Relaxed point defects in Sc2ZnGeS6 (P21/c)

Each is one defect in a periodic cell, named by the atoms that it adds and removes. Nearby atoms may have rearranged, and its site needn't be the most stable one. Unless it was free, the lattice is the bulk crystal's, which may come from another functional.

Zn in place of one Sc atom (Ge16S96Sc31Zn17, charge -1), relaxed in r2SCAN:
160
Lattice="0.0358 -12.3297 -10.0123 -0.0358 -12.3297 10.0123 -14.8673 0 -10.0116" pbc="T T T"
S -11.981 -14.481 -16.062
S -13.888 -17.274 -14.254
S -13.856 -10.173 -13.999
S -10.263 -10.194 -13.984
Sc -13.988 -7.534 -13.982
S -10.204 -13.841 -12.784
S -13.943 -13.685 -12.777
S -6.491 -13.683 -12.778
Ge -12.064 -9.848 -12.715
Zn -8.325 -9.802 -12.64
Zn -13.947 -15.974 -12.395
Ge -10.203 -16.023 -12.318
S -12.067 -7.673 -12.233
Sc -12.153 -13.759 -11.092
Sc -4.698 -13.753 -11.092
Sc -8.268 -13.702 -11.056
S -12.008 -16.363 -11.045
S -8.409 -16.334 -11.029
S -12.003 -4.013 -11.035
S -12.049 -11.112 -10.845
S -8.375 -11.11 -10.779
S -4.59 -11.108 -10.84
S -13.906 -13.561 -9.238
S -10.237 -13.557 -9.172
S -6.457 -13.559 -9.242
S -2.783 -13.548 -9.173
S -13.908 -1.223 -9.244
Sc -13.952 -23.273 -8.979
S -13.85 -20.65 -8.989
S -10.232 -20.61 -8.978
Sc -14.023 -10.968 -8.963
Sc -6.56 -10.966 -8.965
S -13.878 -8.335 -8.993
S -10.278 -8.308 -8.976
S -6.415 -8.334 -8.99
Sc -10.13 -10.91 -8.929
Sc -2.647 -10.903 -8.921
S -13.962 -17.149 -7.769
S -6.511 -17.141 -7.766
S -10.217 -16.993 -7.772
S -2.774 -16.989 -7.778
S -13.965 -4.817 -7.777
S -6.508 -4.824 -7.773
S -10.222 -4.687 -7.785
Ge -12.014 -20.992 -7.743
Ge -12.085 -8.651 -7.706
Ge -4.621 -8.652 -7.703
Zn -8.353 -21.021 -7.613
Zn -8.335 -8.693 -7.628
Zn -0.853 -8.691 -7.638
Zn -13.963 -14.867 -7.376
Zn -6.513 -14.858 -7.377
Zn -13.957 -2.526 -7.388
Ge -10.224 -2.486 -7.356
S -11.991 -23.17 -7.316
Ge -10.223 -14.817 -7.3
Ge -2.768 -14.811 -7.308
S -8.339 -10.981 -7.244
S -0.855 -10.976 -7.248
S -12.08 -10.832 -7.239
S -4.621 -10.832 -7.24
Sc -12.168 -17.096 -6.079
Sc -4.721 -17.074 -6.081
Sc -0.83 -17.129 -6.053
Sc -8.297 -4.803 -6.056
Sc -12.163 -4.736 -6.097
Sc -4.725 -4.748 -6.084
Sc -8.285 -17.126 -6.033
S -12.026 -14.475 -6.03
S -8.429 -14.485 -6.019
S -4.57 -14.464 -6.034
S -0.975 -14.495 -6.025
S -8.44 -2.188 -6.036
S -12.066 -19.727 -5.841
S -8.388 -19.695 -5.753
S -4.617 -19.716 -5.837
S -12.069 -7.387 -5.847
S -8.4 -7.398 -5.765
S -4.621 -7.397 -5.833
S -0.947 -7.392 -5.77
S -13.928 -17.268 -4.229
S -10.255 -17.266 -4.162
S -6.468 -17.256 -4.223
S -2.8 -17.272 -4.164
S -10.257 -4.958 -4.165
S -6.48 -4.951 -4.235
S -2.804 -4.947 -4.164
S -6.442 -22.492 -3.983
S -13.925 -10.16 -4.026
S -10.307 -10.2 -3.968
S -6.455 -10.174 -3.952
S -2.851 -10.198 -3.966
Sc -14.033 -7.543 -3.959
Sc -10.157 -19.911 -3.928
Sc -6.588 -19.851 -3.949
Sc -2.7 -19.922 -3.922
Sc -10.163 -7.62 -3.909
Sc -2.7 -7.597 -3.917
Sc -6.6 -7.55 -3.941
S -10.236 -13.833 -2.779
S -2.788 -13.833 -2.765
S -13.973 -13.676 -2.768
S -6.531 -13.666 -2.757
S -2.79 -1.505 -2.772
Ge -4.651 -22.177 -2.697
Ge -12.135 -9.884 -2.707
Ge -4.652 -9.857 -2.682
Zn -0.907 -22.137 -2.631
Zn -8.385 -9.83 -2.564
Zn -0.903 -9.808 -2.625
Zn -13.968 -15.955 -2.366
Zn -6.54 -15.948 -2.362
Zn -6.529 -3.642 -2.382
Ge -10.238 -16.002 -2.291
Ge -2.791 -16.011 -2.296
Ge -2.781 -3.683 -2.299
S -4.645 -19.998 -2.222
S -8.367 -19.849 -2.227
S -0.912 -19.848 -2.237
S -12.114 -7.688 -2.238
S -4.648 -7.672 -2.225
S -8.374 -7.523 -2.226
S -0.901 -7.522 -2.239
Sc -12.168 -13.705 -1.066
Sc -4.752 -13.738 -1.07
S -4.592 -16.353 -1.024
S -8.448 -16.325 -1.007
S -0.994 -16.335 -1.016
Sc -8.322 -13.665 -1.02
Sc -0.854 -13.699 -1.04
S -4.589 -4.028 -1.031
S -0.992 -3.998 -1.014
Sc -0.834 -1.354 -1.046
S -12.068 -11.094 -0.85
S -0.951 -23.431 -0.767
S -4.644 -11.102 -0.816
S -0.964 -11.11 -0.763
S -8.494 -11.121 -0.709
S -6.492 -13.555 0.782
S -2.818 -13.554 0.844
S -10.266 -13.517 0.849
S -2.853 -20.629 1.042
S -6.461 -8.321 1.024
S -2.864 -8.3 1.032
Sc -6.687 -10.961 1.094
Sc -2.733 -10.902 1.089
Zn -10.043 -10.896 1.228
S -2.805 -16.995 2.239
Ge -4.678 -8.648 2.299
Zn -0.931 -8.695 2.379
Zn -6.555 -14.863 2.632
Ge -2.804 -14.816 2.709
S -0.926 -10.981 2.77
S -4.67 -10.822 2.777
S -8.354 -10.948 2.866
Sc -0.867 -17.134 3.968
S -4.607 -14.473 3.98
S -1.012 -14.497 3.996
S -0.984 -7.387 4.236
S -2.889 -10.196 6.039
